Relaxed surfaces of SrPd2Bi2 (P21/m)

Miller indices refer to the conventional cell with roughly a = 4.9 Å, b = 4.8 Å, c = 10.8 Å, beta = 91.8°. A slab's termination, or an adsorbate's site, needn't be the most stable one. Unless it was free, the lattice is the bulk crystal's, which may come from another functional.

A (100) slab (12 Bi, 12 Pd and 6 Sr atoms), relaxed in r2SCAN+rVV10:
30
Lattice="4.7647 0 0 0 10.7701 0 0 0 28.0533" pbc="T T F"
Bi 1.191 5.637 7.667
Bi 3.574 9.735 7.653
Pd 3.574 7.035 8.09
Sr 3.574 2.691 8.214
Pd 1.191 0.105 8.414
Pd 3.574 0.189 10.12
Pd 1.191 4.196 10.066
Sr 1.191 8.341 10.232
Bi 3.574 5.545 10.318
Bi 1.191 1.518 10.696
Bi 3.574 9.584 12.579
Bi 1.191 5.422 12.747
Pd 3.574 6.874 12.809
Sr 3.574 2.737 12.973
Pd 1.191 0.139 13.117
Pd 3.574 0.181 14.936
Sr 1.191 8.353 15.08
Pd 1.191 4.216 15.244
Bi 3.574 5.669 15.306
Bi 1.191 1.506 15.474
Bi 3.574 9.573 17.357
Bi 1.191 5.545 17.735
Sr 3.574 2.749 17.822
Pd 1.191 0.131 17.933
Pd 3.574 6.894 17.987
Pd 3.574 0.215 19.639
Sr 1.191 8.399 19.839
Pd 1.191 4.056 19.964
Bi 1.191 1.355 20.401
Bi 3.574 5.453 20.387

A (010) slab (12 Bi, 12 Pd and 6 Sr atoms), relaxed in r2SCAN+rVV10:
30
Lattice="4.8979 0 0 -0.3519 10.7644 0 0 0 27.3118" pbc="T T F"
Bi 3.893 1.148 7.428
Bi 1.294 5.226 7.373
Pd 3.778 3.864 7.813
Sr 3.621 8.216 7.931
Pd 1.469 0.072 8.137
Pd 1.118 6.668 9.744
Pd 3.668 10.675 9.893
Sr 1.221 2.581 9.951
Bi 3.572 5.378 10.003
Bi 1.193 9.364 10.353
Bi 3.507 1.311 12.302
Bi 1.082 5.453 12.386
Pd 3.528 4.047 12.47
Pd 1.02 0.018 12.642
Sr 3.505 8.156 12.632
Sr 1.041 2.608 14.68
Pd 3.526 10.746 14.669
Pd 1.018 6.717 14.842
Bi 3.464 5.311 14.926
Bi 1.039 9.453 15.009
Bi 3.353 1.401 16.959
Bi 0.974 5.386 17.309
Pd 0.878 0.09 17.419
Sr 3.325 8.184 17.361
Pd 3.428 4.097 17.567
Pd 3.077 10.692 19.175
Sr 0.925 2.549 19.381
Pd 0.768 6.901 19.499
Bi 3.253 5.538 19.938
Bi 0.653 9.617 19.884

A (103) slab (16 Bi, 16 Pd and 8 Sr atoms), relaxed in r2SCAN+rVV10:
40
Lattice="4.7647 0 0 0 18.4998 0 0 0 25.4352" pbc="T T F"
Bi 3.574 0.042 7.599
Pd 3.574 2.76 8.174
Pd 1.191 9.808 8.178
Bi 1.191 12.513 8.301
Bi 3.574 8.589 8.483
Sr 1.191 6.085 8.642
Sr 3.574 15.193 8.781
Pd 1.191 17.857 8.814
Pd 3.574 11.329 8.926
Bi 1.191 2.124 9.148
Bi 3.574 4.278 10.514
Pd 3.574 7.108 10.804
Pd 1.191 13.73 10.813
Bi 1.191 16.449 11.112
Sr 1.191 9.844 11.155
Sr 3.574 0.594 11.346
Bi 3.574 12.516 11.461
Pd 1.191 3.428 11.674
Pd 3.574 15.203 11.907
Bi 1.191 6.225 12.086
Bi 3.574 8.291 13.349
Pd 1.191 17.814 13.529
Pd 3.574 11.089 13.762
Bi 1.191 2 13.975
Sr 1.191 13.923 14.09
Sr 3.574 4.672 14.281
Bi 3.574 16.567 14.323
Pd 3.574 0.787 14.622
Pd 1.191 7.409 14.631
Bi 1.191 10.238 14.921
Bi 3.574 12.392 16.288
Pd 1.191 3.188 16.509
Pd 3.574 15.159 16.621
Sr 1.191 17.823 16.655
Sr 3.574 8.431 16.793
Bi 1.191 5.927 16.952
Bi 3.574 2.003 17.134
Pd 3.574 4.708 17.257
Pd 1.191 11.756 17.261
Bi 1.191 14.474 17.836

A (11-2) slab (16 Bi, 16 Pd and 8 Sr atoms), relaxed in r2SCAN+rVV10 with the first 20 atoms held:
40
Lattice="6.8332 0 0 -0.0638 12.6189 0 0 0 25.5695" pbc="T T F"
Pd 3.545 7.806 10.613
Bi 3.737 1.658 10.697
Pd 1.685 3.457 11.153
Sr 0.241 0.539 11.291
Bi 1.858 9.908 11.3
Sr 0.136 6.59 11.365
Bi 5.288 9.84 11.356
Pd 5.525 3.672 11.503
Bi 3.473 5.471 11.959
Pd 3.601 11.942 12.043
Pd 0.223 9.588 13.527
Bi 0.415 3.44 13.611
Pd 5.196 5.239 14.066
Sr 3.752 2.321 14.204
Bi 5.369 11.69 14.213
Sr 3.647 8.373 14.279
Bi 1.965 11.622 14.27
Pd 2.202 5.455 14.417
Bi 0.15 7.254 14.872
Pd 0.342 1.105 14.956
Bi 0.092 12.476 7.679
Pd 4.942 1.518 8.346
Bi 1.893 8.06 8.286
Bi 5.161 8.078 8.301
Pd 0.101 6.033 8.388
Sr 3.484 11.326 8.52
Sr 3.454 4.765 8.614
Pd 1.96 1.662 8.7
Bi 6.769 3.455 9.025
Pd 0.116 10.1 9.103
Bi 3.951 5.456 16.544
Pd 3.707 11.43 16.466
Pd 1.928 7.25 16.87
Sr 0.433 4.146 16.956
Sr 0.34 10.205 17.049
Pd 3.786 2.878 17.182
Pd 5.779 7.394 17.223
Bi 5.56 0.834 17.268
Bi 1.995 0.851 17.284
Bi 3.731 9.054 17.89
